Relaxed structures from a DFT study of Ti substituting for Si at the metastable form of the coincidence interface of C54 TiSi2(001) with N-terminated TiN(111)

They can include metastable forms and reference structures, such as a clean host or a free molecule. Learned potentials proposed many of the starting structures, and made any amorphous part.

A periodic cell (N76Si79Ti98), relaxed in r2SCAN with the first 59 atoms held:
253
Lattice="11.873 4.1324 0 2.3153 12.3972 0 0.2345 0.0124 21.0248" pbc="T T T"
Ti 6.356 7.856 17.347
Ti 3.435 8.077 17.347
Ti 5.11 10.427 17.323
Ti 6.681 12.847 17.29
Ti 1.513 0.639 17.364
Ti 5.979 2.877 17.383
Ti 3.102 3.053 17.412
Ti 10.534 5.026 17.408
Ti 7.616 5.262 17.356
Ti 4.733 5.464 17.391
Ti 12.098 7.407 17.391
Ti 9.21 7.651 17.359
Ti 10.799 10.035 17.421
Ti 7.928 10.238 17.39
Ti 2.23 10.663 17.45
Ti 9.538 12.677 17.424
Ti 11.206 15.053 17.409
Ti 1.791 5.681 17.458
Ti 12.423 12.433 17.457
N 4.486 2.087 18.432
N 7.726 6.929 18.438
N 1.609 2.26 18.488
N 6.113 4.529 18.548
N 10.602 6.675 18.456
N 1.984 7.333 18.47
N 6.452 9.472 18.51
N 5.291 12.108 18.544
N 3.703 9.65 18.623
N 10.833 11.763 18.592
N 7.948 11.984 18.611
N 9.711 14.342 18.601
N 14.264 16.41 18.648
N 9.004 4.4 18.669
N 12.093 9.033 18.698
N 9.258 9.31 18.657
N 12.606 14.183 18.709
N 4.814 7.095 19.03
N 3.217 4.712 19.062
Si 6.618 12.36 19.894
Si 4.128 8.533 19.989
Ti 9.077 11.016 20.009
Ti 4.155 11.219 19.973
Si 8.97 5.514 20.142
Si 1.839 1.852 20.22
Ti 4.311 2.91 20.194
Si 4.253 5.746 20.193
Ti 6.744 7.011 20.166
Ti 11.431 7.12 20.215
Si 9.136 8.355 20.225
Si 6.536 9.832 20.239
Si 9.004 14.188 20.235
Ti 11.276 15.274 20.156
Si 6.627 4.293 20.251
Si 11.645 4.557 20.297
Si 11.561 9.672 20.328
Si 11.361 12.067 20.288
Si 13.204 13.62 20.29
Si 1.997 4.238 20.426
Ti 1.834 7.019 20.368
Ti 2.802 9.069 1.207
Ti 7.59 9.062 1.238
Si 7.564 11.807 1.2
Ti 9.95 13.2 1.242
Ti 5.252 13.255 1.183
Ti 9.99 4.946 1.294
Ti 5.236 4.994 1.298
Si 5.201 7.71 1.303
Si 9.974 10.441 1.341
Si 5.213 10.576 1.269
Si 2.773 11.782 1.291
Si 5.28 2.25 1.377
Si 0.558 2.265 1.428
Si 7.569 3.546 1.365
Si 2.894 3.585 1.406
Si 2.924 6.342 1.375
Si 7.688 6.364 1.372
Si 9.954 7.645 1.399
Si 12.351 14.675 1.35
Ti 12.405 9.088 1.461
Si 12.288 11.764 1.515
Ti 5.238 9.121 3.391
Si 2.892 10.486 3.44
Si 7.665 10.489 3.35
Si 9.94 11.822 3.448
Si 5.165 11.867 3.364
Ti 7.596 13.202 3.409
Ti 0.504 0.803 3.472
Si 2.926 2.181 3.465
Si 5.239 3.57 3.456
Si 9.97 3.568 3.509
Ti 7.638 4.949 3.5
Ti 2.873 4.977 3.499
Si 10.045 6.335 3.499
Si 5.296 6.386 3.456
Si 2.818 7.731 3.456
Si 7.615 7.694 3.459
Si 12.342 7.669 3.54
Ti 10.023 9.077 3.486
Ti 12.347 13.247 3.506
Si 10.011 14.6 3.458
Si 12.413 10.489 3.573
Ti 6.432 11.174 5.443
Si 6.472 8.462 5.535
Si 4.016 9.766 5.535
Si 8.758 9.783 5.519
Si 4.112 1.496 5.594
Ti 1.719 2.919 5.615
Ti 6.467 2.91 5.589
Si 4.119 4.287 5.569
Si 8.882 4.261 5.638
Si 6.397 5.614 5.628
Ti 4.061 7.076 5.591
Ti 11.138 11.162 5.636
Si 4.118 12.573 5.564
Si 8.736 12.585 5.638
Ti 13.565 15.297 5.643
Si 1.673 5.614 5.675
Si 11.192 5.626 5.662
Ti 8.82 7 5.65
Si 1.727 8.443 5.664
Si 11.2 8.424 5.68
Si 11.117 13.868 5.652
Si 1.876 1.483 7.646
Si 3.973 5.609 7.623
Si 8.53 8.491 7.647
Si 6.469 9.89 7.585
Ti 4.099 2.993 7.712
Ti 6.388 7.066 7.687
Ti 4.08 11.141 7.657
Ti 8.902 11.066 7.715
Si 6.493 4.318 7.848
Si 11.395 4.306 7.816
Si 8.839 5.506 7.829
Ti 1.718 6.997 7.788
Ti 11.222 7.041 7.813
Si 4.212 8.462 7.779
Si 11.397 9.764 7.77
Si 11.162 12.54 7.787
Si 8.8 13.884 7.813
Ti 11.1 15.255 7.807
Si 1.692 4.223 7.925
Ti 6.527 12.558 7.88
Si 13.403 13.909 7.859
Si 8.035 6.931 9.54
Si 9.739 9.256 9.455
Si 3.221 9.705 9.519
Si 5.645 8.076 9.824
Si 5.71 10.967 9.779
Ti 1.394 0.464 9.894
Ti 4.958 5.436 9.902
Ti 5.995 2.827 10.05
Ti 10.392 5.045 10.037
Si 9.383 11.806 10.009
Ti 12.425 12.512 10.045
Si 3.203 3.093 10.069
Si 1.768 5.766 10.105
Si 12.078 7.425 10.156
Si 11.171 15.071 10.291
N 6.188 9.508 10.769
N 1.666 2.422 10.918
N 3.161 4.749 10.929
N 4.888 7.121 11.11
N 12.349 9.003 11.06
N 10.843 11.759 11.088
N 5.183 12.069 11.115
N 4.421 2.212 11.163
N 11.826 4.115 11.16
N 8.991 4.222 11.235
N 6.11 4.489 11.179
N 10.748 6.712 11.196
N 7.786 6.924 11.234
N 1.873 7.25 11.161
N 9.407 9.28 11.182
N 3.457 9.679 11.239
N 8.149 11.917 11.236
N 12.438 14.133 11.224
N 9.742 14.366 11.198
Ti 7.885 8.595 12.332
Ti 6.598 11.205 12.342
Ti 3.046 1.35 12.361
Ti 7.468 3.653 12.44
Ti 9.156 5.969 12.385
Ti 6.255 6.153 12.38
Ti 3.311 6.447 12.359
Ti 10.718 8.344 12.413
Ti 4.905 8.789 12.381
Ti 2.004 8.977 12.389
Ti 12.238 10.748 12.422
Ti 3.63 11.389 12.353
Ti 8.165 13.586 12.355
Ti 12.753 15.74 12.44
Ti 4.607 3.831 12.479
Ti 1.757 4.024 12.505
Ti 12.019 5.722 12.48
Ti 9.481 10.948 12.46
Ti 10.978 13.37 12.496
N 1.518 0.657 13.634
N 5.987 2.861 13.648
N 3.108 3.051 13.65
N 4.717 5.488 13.633
N 1.835 5.682 13.645
N 9.22 7.646 13.622
N 6.338 7.861 13.588
N 3.428 8.056 13.628
N 7.935 10.23 13.614
N 5.063 10.442 13.589
N 6.688 12.846 13.615
N 10.517 5.028 13.66
N 7.637 5.265 13.665
N 12.125 7.427 13.656
N 10.827 10.01 13.692
N 2.192 10.642 13.668
N 12.412 12.397 13.669
N 9.545 12.641 13.689
N 11.193 15.037 13.7
Ti 7.707 6.917 14.847
Ti 8.061 11.902 14.838
Ti 5.167 12.098 14.829
Ti 4.479 2.158 14.869
Ti 1.621 2.35 14.896
Ti 9.016 4.302 14.9
Ti 6.108 4.528 14.929
Ti 3.237 4.745 14.915
Ti 10.629 6.704 14.897
Ti 4.842 7.103 14.858
Ti 1.951 7.302 14.925
Ti 12.218 9.086 14.911
Ti 9.328 9.315 14.878
Ti 6.447 9.505 14.868
Ti 3.571 9.716 14.873
Ti 12.575 14.059 14.935
Ti 9.683 14.318 14.921
Ti 14.191 16.459 14.926
Ti 10.952 11.686 14.965
N 2.992 1.402 16.102
N 7.507 3.58 16.144
N 12.005 5.739 16.136
N 9.123 5.974 16.134
N 6.209 6.184 16.134
N 10.719 8.384 16.145
N 7.823 8.578 16.104
N 4.958 8.766 16.09
N 6.572 11.169 16.069
N 3.704 11.369 16.14
N 8.181 13.592 16.108
N 4.598 3.809 16.153
N 1.734 4.018 16.159
N 3.334 6.389 16.17
N 2.069 8.991 16.166
N 12.325 10.749 16.198
N 9.422 10.985 16.171
N 11.055 13.374 16.178
N 12.707 15.738 16.172

A slab (N76Si79Ti98, net moment 0.5 μB), relaxed in r2SCAN with the first 59 atoms held:
253
Lattice="11.873 4.1324 0 2.3153 12.3972 0 0 0 33.23" pbc="T T F"
Ti 6.681 12.847 12.448
Ti 1.513 0.639 12.522
Ti 5.979 2.877 12.541
Ti 7.616 5.262 12.514
Ti 4.733 5.464 12.549
Ti 12.098 7.407 12.549
Ti 9.21 7.651 12.517
Ti 6.356 7.856 12.505
Ti 3.435 8.077 12.505
Ti 7.928 10.238 12.548
Ti 5.11 10.427 12.481
Ti 3.102 3.053 12.57
Ti 10.534 5.026 12.566
Ti 1.791 5.681 12.616
Ti 10.799 10.035 12.579
Ti 2.23 10.663 12.608
Ti 12.423 12.433 12.615
Ti 9.538 12.677 12.582
Ti 11.206 15.053 12.567
N 4.486 2.087 13.59
N 1.609 2.26 13.645
N 10.602 6.675 13.614
N 7.726 6.929 13.596
N 1.984 7.333 13.628
N 6.113 4.529 13.705
N 6.452 9.472 13.668
N 5.291 12.108 13.702
N 9.004 4.4 13.827
N 9.258 9.31 13.815
N 3.703 9.65 13.781
N 10.833 11.763 13.75
N 7.948 11.984 13.769
N 2.391 12.278 13.806
N 9.711 14.342 13.759
N 12.093 9.033 13.856
N 12.606 14.183 13.867
N 3.217 4.712 14.22
N 4.814 7.095 14.188
Si 4.128 8.533 15.147
Ti 4.155 11.219 15.131
Si 6.618 12.36 15.052
Ti 9.077 11.016 15.167
Si 8.97 5.514 15.3
Ti 6.744 7.011 15.324
Ti 11.276 15.274 15.314
Si 1.839 1.852 15.378
Ti 4.311 2.91 15.352
Si 6.627 4.293 15.409
Si 4.253 5.746 15.351
Ti 11.431 7.12 15.373
Si 9.136 8.355 15.383
Si 6.536 9.832 15.397
Si 11.361 12.067 15.446
Si 13.204 13.62 15.448
Si 9.004 14.188 15.393
Si 11.645 4.557 15.455
Ti 1.834 7.019 15.526
Si 11.561 9.672 15.485
Si 1.997 4.238 15.583
Ti 9.597 12.641 5.45
N 8.201 11.97 6.433
N 9.694 14.175 6.444
N 1.615 2.351 6.514
N 8.977 4.274 6.514
N 6.125 4.491 6.514
N 3.228 4.737 6.52
N 10.603 6.697 6.515
N 7.726 6.909 6.504
N 4.839 7.123 6.51
N 1.93 7.343 6.53
N 12.211 9.117 6.529
N 6.475 9.543 6.497
N 3.57 9.732 6.508
N 10.858 11.77 6.451
N 5.222 12.128 6.497
N 2.312 12.343 6.513
N 4.532 2.106 6.57
N 9.349 9.347 6.576
N 12.534 14.063 6.591
Ti 6.22 6.184 7.346
Ti 4.958 8.792 7.34
Ti 6.562 11.181 7.339
Ti 3.696 11.399 7.342
Ti 2.969 1.403 7.362
Ti 7.49 3.595 7.371
Ti 4.594 3.816 7.378
Ti 1.725 4.013 7.369
Ti 11.985 5.746 7.357
Ti 9.101 5.962 7.351
Ti 3.337 6.406 7.366
Ti 10.731 8.334 7.383
Ti 7.829 8.558 7.362
Ti 2.099 9.007 7.393
Ti 12.352 10.739 7.396
Ti 12.698 15.768 7.381
Ti 9.455 10.87 7.591
Ti 11.163 13.4 7.621
Ti 8.111 13.642 7.58
N 1.505 0.68 8.848
N 7.615 5.215 8.835
N 6.341 7.839 8.838
N 7.961 10.257 8.844
N 5.093 10.474 8.816
N 6.705 12.855 8.844
N 6.01 2.843 8.851
N 3.1 3.085 8.862
N 10.497 5.014 8.859
N 4.718 5.454 8.862
N 1.823 5.692 8.859
N 12.094 7.431 8.858
N 9.219 7.625 8.864
N 3.455 8.068 8.855
N 10.835 10.046 8.882
N 2.202 10.676 8.871
N 12.44 12.413 8.884
N 9.583 12.637 8.935
N 11.192 15.024 8.871
Ti 9.008 4.277 10.049
Ti 10.606 6.679 10.044
Ti 7.714 6.869 10.025
Ti 4.832 7.115 10.032
Ti 6.467 9.51 10.024
Ti 3.591 9.737 10.037
Ti 5.194 12.135 10.004
Ti 4.479 2.174 10.068
Ti 1.601 2.36 10.051
Ti 6.101 4.506 10.069
Ti 3.209 4.75 10.07
Ti 1.953 7.341 10.096
Ti 12.207 9.09 10.075
Ti 9.337 9.276 10.081
Ti 8.088 11.913 10.083
Ti 2.322 12.334 10.062
Ti 12.605 14.091 10.114
Ti 9.699 14.309 10.108
Ti 10.953 11.7 10.151
N 6.573 11.169 11.238
N 2.985 1.416 11.266
N 7.507 3.583 11.307
N 4.591 3.82 11.317
N 1.724 4.018 11.316
N 12.001 5.738 11.287
N 9.122 5.962 11.293
N 6.203 6.173 11.287
N 3.329 6.396 11.323
N 10.723 8.366 11.304
N 7.82 8.563 11.271
N 4.963 8.77 11.252
N 2.083 9.007 11.333
N 9.433 10.976 11.342
N 3.71 11.387 11.292
N 8.186 13.601 11.283
N 12.713 15.751 11.334
N 12.331 10.752 11.361
N 11.073 13.378 11.351
Ti 3.024 9.062 17.388
Ti 7.818 9.078 17.441
Si 7.786 11.807 17.418
Ti 5.478 13.249 17.384
Ti 10.163 13.193 17.444
Si 7.792 3.546 17.528
Ti 5.463 4.992 17.491
Ti 10.213 4.96 17.456
Si 7.911 6.39 17.545
Si 5.424 7.717 17.496
Si 10.207 10.434 17.538
Si 5.453 10.565 17.477
Si 3.008 11.78 17.462
Si 12.568 14.676 17.511
Si 0.786 2.272 17.61
Si 5.497 2.254 17.576
Si 3.12 3.591 17.598
Si 3.15 6.336 17.566
Si 10.185 7.667 17.575
Ti 12.628 9.097 17.656
Si 12.511 11.755 17.691
Ti 0.722 0.789 19.637
Si 3.127 2.183 19.648
Si 10.163 3.597 19.616
Ti 7.826 4.959 19.64
Si 10.243 6.34 19.649
Si 5.505 6.382 19.646
Si 3.028 7.725 19.637
Si 7.801 7.704 19.641
Ti 5.455 9.103 19.621
Si 3.128 10.461 19.587
Si 7.865 10.49 19.601
Si 5.421 11.837 19.597
Ti 7.804 13.211 19.628
Si 10.185 14.597 19.634
Si 0.702 3.54 19.721
Si 5.445 3.569 19.677
Ti 3.088 4.981 19.703
Ti 10.205 9.075 19.685
Si 10.177 11.816 19.677
Ti 12.57 13.25 19.655
Si 12.575 10.5 19.785
Si 9.069 4.34 21.714
Si 4.224 9.768 21.741
Si 4.311 12.526 21.734
Si 8.941 12.474 21.728
Si 11.451 14.051 21.705
Ti 13.779 15.319 21.688
Si 4.282 1.502 21.808
Ti 1.923 2.889 21.816
Ti 6.678 2.859 21.82
Si 4.3 4.284 21.815
Si 6.609 5.602 21.794
Si 11.395 5.638 21.784
Si 1.868 5.681 21.846
Ti 4.24 7.021 21.776
Ti 9.034 7.054 21.786
Si 6.67 8.406 21.814
Si 11.428 8.405 21.813
Si 8.97 9.738 21.78
Ti 6.648 11.145 21.781
Si 1.899 8.403 21.85
Ti 11.352 11.206 21.943
Si 10.348 13.212 23.608
Si 11.532 4.277 23.835
Si 4.418 8.41 23.84
Si 13.582 14.01 23.809
Si 1.909 1.346 23.903
Si 6.592 4.226 23.917
Si 1.705 4.362 23.888
Si 4.316 5.66 23.884
Si 9.104 5.721 23.877
Ti 4.288 11.143 23.897
Ti 8.996 11.088 23.906
Si 6.837 12.619 23.89
Ti 11.425 15.467 23.875
Ti 4.088 2.973 23.975
Ti 6.613 6.945 23.971
Ti 11.435 6.97 23.973
Si 8.985 8.424 24.047
Si 11.262 9.554 23.965
Si 6.659 9.743 24.007
Ti 1.912 7.031 24.054
Si 11.366 11.574 25.033
Ti 8.628 14.357 25.142
Si 3.101 9.312 25.688
Si 2.973 5.034 25.82
Si 1.867 2.821 25.864
Ti 10.244 4.625 25.89
Ti 5.578 13.07 25.946
Ti 12.116 13.865 25.854
Ti 5.517 5.006 26.049
Si 7.915 5.744 25.998
Si 9.76 7.167 25.99
Si 5.042 7.696 26.095
Si 5.451 10.301 26.069
Si 8.056 3.376 26.367
Si 4.31 2.86 26.632

A slab (N76Si80Ti97, net moment 0.2 μB), relaxed in r2SCAN with the first 59 atoms held:
253
Lattice="11.873 4.1324 0 2.3153 12.3972 0 0 0 33.23" pbc="T T F"
Ti 6.681 12.847 12.448
Ti 1.513 0.639 12.522
Ti 5.979 2.877 12.541
Ti 7.616 5.262 12.514
Ti 4.733 5.464 12.549
Ti 12.098 7.407 12.549
Ti 9.21 7.651 12.517
Ti 6.356 7.856 12.505
Ti 3.435 8.077 12.505
Ti 7.928 10.238 12.548
Ti 5.11 10.427 12.481
Ti 3.102 3.053 12.57
Ti 10.534 5.026 12.566
Ti 1.791 5.681 12.616
Ti 10.799 10.035 12.579
Ti 2.23 10.663 12.608
Ti 12.423 12.433 12.615
Ti 9.538 12.677 12.582
Ti 11.206 15.053 12.567
N 4.486 2.087 13.59
N 1.609 2.26 13.645
N 10.602 6.675 13.614
N 7.726 6.929 13.596
N 1.984 7.333 13.628
N 6.113 4.529 13.705
N 6.452 9.472 13.668
N 5.291 12.108 13.702
N 9.004 4.4 13.827
N 9.258 9.31 13.815
N 3.703 9.65 13.781
N 10.833 11.763 13.75
N 7.948 11.984 13.769
N 2.391 12.278 13.806
N 9.711 14.342 13.759
N 12.093 9.033 13.856
N 12.606 14.183 13.867
N 3.217 4.712 14.22
N 4.814 7.095 14.188
Si 4.128 8.533 15.147
Ti 4.155 11.219 15.131
Si 6.618 12.36 15.052
Ti 9.077 11.016 15.167
Si 8.97 5.514 15.3
Ti 6.744 7.011 15.324
Ti 11.276 15.274 15.314
Si 1.839 1.852 15.378
Ti 4.311 2.91 15.352
Si 6.627 4.293 15.409
Si 4.253 5.746 15.351
Ti 11.431 7.12 15.373
Si 9.136 8.355 15.383
Si 6.536 9.832 15.397
Si 11.361 12.067 15.446
Si 13.204 13.62 15.448
Si 9.004 14.188 15.393
Si 11.645 4.557 15.455
Ti 1.834 7.019 15.526
Si 11.561 9.672 15.485
Si 1.997 4.238 15.583
N 4.492 2.131 6.512
N 1.606 2.35 6.52
N 8.991 4.295 6.523
N 6.107 4.516 6.523
N 3.222 4.738 6.53
N 10.604 6.695 6.522
N 7.722 6.906 6.512
N 4.834 7.121 6.518
N 1.954 7.342 6.543
N 12.217 9.093 6.538
N 9.342 9.304 6.518
N 6.456 9.517 6.503
N 3.566 9.732 6.517
N 10.96 11.694 6.539
N 8.079 11.915 6.509
N 5.188 12.133 6.5
N 2.306 12.348 6.52
N 12.568 14.083 6.536
N 9.697 14.304 6.527
Ti 2.987 1.401 7.331
Ti 11.981 5.747 7.349
Ti 9.1 5.964 7.343
Ti 6.218 6.186 7.342
Ti 7.836 8.576 7.332
Ti 4.951 8.792 7.333
Ti 9.45 10.969 7.347
Ti 6.569 11.188 7.318
Ti 3.688 11.401 7.332
Ti 8.185 13.583 7.337
Ti 7.483 3.576 7.351
Ti 4.6 3.794 7.351
Ti 1.721 4.011 7.361
Ti 3.334 6.402 7.363
Ti 10.717 8.356 7.354
Ti 2.071 9.008 7.37
Ti 12.33 10.752 7.383
Ti 11.067 13.358 7.368
Ti 12.682 15.75 7.356
N 1.493 0.676 8.874
N 5.998 2.849 8.876
N 3.106 3.077 8.881
N 10.495 5.024 8.887
N 7.62 5.236 8.88
N 4.72 5.457 8.894
N 1.838 5.677 8.906
N 12.101 7.426 8.886
N 9.222 7.636 8.881
N 6.335 7.842 8.867
N 3.453 8.063 8.886
N 10.834 10.031 8.911
N 7.962 10.245 8.868
N 5.07 10.464 8.857
N 2.19 10.673 8.89
N 12.447 12.419 8.912
N 9.579 12.639 8.891
N 6.693 12.862 8.865
N 11.2 15.027 8.901
Ti 4.495 2.157 10.019
Ti 1.605 2.348 10.042
Ti 9 4.295 10.035
Ti 10.61 6.686 10.038
Ti 7.711 6.893 10.024
Ti 4.83 7.116 10.023
Ti 9.339 9.3 10.031
Ti 6.451 9.513 10.017
Ti 3.571 9.724 10.035
Ti 8.08 11.912 10.008
Ti 5.183 12.124 9.986
Ti 9.697 14.315 10.037
Ti 6.108 4.52 10.07
Ti 3.227 4.74 10.069
Ti 1.955 7.326 10.096
Ti 12.222 9.089 10.064
Ti 10.96 11.697 10.091
Ti 2.311 12.333 10.059
Ti 12.584 14.076 10.069
N 6.578 11.177 11.229
N 2.993 1.411 11.26
N 7.504 3.576 11.299
N 4.599 3.806 11.309
N 1.728 4.014 11.32
N 12.001 5.738 11.29
N 9.12 5.966 11.294
N 6.206 6.178 11.291
N 3.331 6.391 11.328
N 10.719 8.375 11.299
N 7.827 8.576 11.268
N 4.96 8.772 11.256
N 2.069 9.005 11.328
N 9.433 10.984 11.323
N 3.706 11.385 11.295
N 11.064 13.374 11.332
N 8.192 13.595 11.264
N 12.706 15.745 11.327
N 12.322 10.753 11.353
Ti 3.024 9.062 17.391
Ti 7.82 9.08 17.439
Si 7.787 11.809 17.417
Ti 5.477 13.249 17.377
Ti 10.164 13.195 17.443
Si 7.794 3.545 17.529
Ti 5.465 4.994 17.491
Ti 10.214 4.96 17.457
Si 7.913 6.391 17.543
Si 5.426 7.721 17.496
Si 10.21 10.441 17.541
Si 5.454 10.564 17.478
Si 3.007 11.779 17.465
Si 12.568 14.674 17.515
Si 5.5 2.248 17.576
Si 0.783 2.268 17.605
Si 3.123 3.594 17.593
Si 3.152 6.341 17.567
Si 10.187 7.672 17.576
Ti 12.629 9.098 17.651
Si 12.508 11.758 17.694
Ti 0.722 0.79 19.637
Si 3.126 2.181 19.632
Si 10.169 3.596 19.625
Ti 7.831 4.96 19.636
Si 10.246 6.338 19.648
Si 5.505 6.384 19.644
Si 3.026 7.724 19.646
Si 7.806 7.71 19.638
Ti 5.453 9.108 19.622
Si 3.124 10.463 19.597
Si 7.872 10.499 19.598
Si 5.415 11.838 19.59
Ti 7.81 13.208 19.634
Si 10.19 14.6 19.635
Si 0.712 3.541 19.707
Si 5.452 3.569 19.678
Ti 3.095 4.978 19.699
Ti 10.205 9.08 19.69
Si 10.168 11.818 19.683
Ti 12.574 13.248 19.665
Si 12.58 10.499 19.783
Si 9.071 4.343 21.716
Si 4.213 9.766 21.749
Si 4.302 12.516 21.734
Si 11.428 14.03 21.713
Ti 13.768 15.299 21.713
Si 4.276 1.517 21.783
Ti 1.923 2.879 21.799
Ti 6.683 2.856 21.826
Si 4.303 4.279 21.811
Si 6.617 5.604 21.781
Si 11.393 5.621 21.789
Si 1.867 5.676 21.84
Ti 4.245 7.022 21.781
Ti 9.041 7.061 21.783
Si 6.681 8.414 21.798
Si 11.445 8.387 21.787
Si 8.966 9.76 21.796
Ti 6.639 11.141 21.76
Si 8.952 12.482 21.775
Si 1.895 8.414 21.883
Ti 11.356 11.204 21.933
Si 10.399 13.19 23.677
Si 4.414 8.422 23.849
Si 6.812 12.643 23.818
Si 1.924 1.341 23.905
Si 6.618 4.247 23.911
Si 1.718 4.329 23.869
Si 11.545 4.269 23.861
Si 4.324 5.648 23.877
Si 9.081 5.743 23.886
Ti 6.597 6.955 23.942
Si 11.255 9.505 23.912
Ti 4.305 11.144 23.904
Si 13.533 13.997 23.892
Ti 11.423 15.478 23.867
Ti 4.089 2.97 23.975
Ti 11.439 6.964 23.961
Si 6.666 9.728 23.983
Ti 8.998 11.086 24.003
Ti 1.963 7.001 24.061
Si 8.962 8.425 24.056
Si 11.533 11.468 25.023
Ti 8.683 14.399 25.169
Si 3.133 9.332 25.708
Si 2.972 5.014 25.807
Si 1.875 2.795 25.872
Ti 10.24 4.704 25.886
Ti 5.656 13.073 25.928
Ti 11.832 13.861 25.905
Ti 5.533 5.047 26.042
Si 7.905 5.905 26.027
Si 9.8 7.23 25.999
Si 5.056 7.715 26.109
Si 5.485 10.278 26.059
Si 9.728 12.31 26.175
Si 8.024 3.541 26.323
Si 4.31 2.909 26.627
